Relaxed surfaces of ScN3Ti2 (I4/mmm)

Miller indices refer to the conventional cell with roughly a = 3.0 Å, c = 13.0 Å. A slab's termination, or an adsorbate's site, needn't be the most stable one. Unless it was free, the lattice is the bulk crystal's, which may come from another functional.

A (001) slab (6 N, 2 Sc and 4 Ti atoms), relaxed in r2SCAN with the first 4 atoms held:
12
Lattice="3.0527 0 0 0 3.0527 0 0 0 25.6563" pbc="T T F"
Sc 0 0 11.734
N 1.526 1.526 11.734
N 0 0 13.938
Ti 1.526 1.526 13.923
N 1.526 1.526 7.419
Ti 0 0 7.55
N 0 0 9.518
Ti 1.526 1.526 9.55
Ti 0 0 16.015
N 1.526 1.526 16.019
N 0 0 18.175
Sc 1.526 1.526 18.16

A (110) slab (15 N, 5 Sc and 10 Ti atoms), relaxed in r2SCAN:
30
Lattice="4.3171 0 0 -2.1586 6.4726 0 0 0 23.5342" pbc="T T F"
Sc 0 0 7.393
N 2.159 0 7.387
N 0 2.226 7.474
N 2.159 4.247 7.474
Ti 2.159 2.207 7.629
Ti 0 4.265 7.629
N 0 0 9.558
Sc 2.159 0 9.598
Ti 0 2.165 9.638
N 2.159 2.197 9.621
N 0 4.276 9.621
Ti 2.159 4.308 9.638
Sc 0 0 11.767
N 2.159 0 11.767
N 0 2.197 11.767
Ti 2.159 2.179 11.767
Ti 0 4.293 11.767
N 2.159 4.276 11.767
Sc 2.159 0 13.936
Ti 0 2.165 13.896
N 2.159 2.197 13.913
N 0 4.276 13.913
Ti 2.159 4.308 13.896
N 0 0 13.976
Ti 2.159 2.207 15.905
Ti 0 4.265 15.905
Sc 0 0 16.141
N 2.159 0 16.147
N 0 2.226 16.06
N 2.159 4.247 16.06
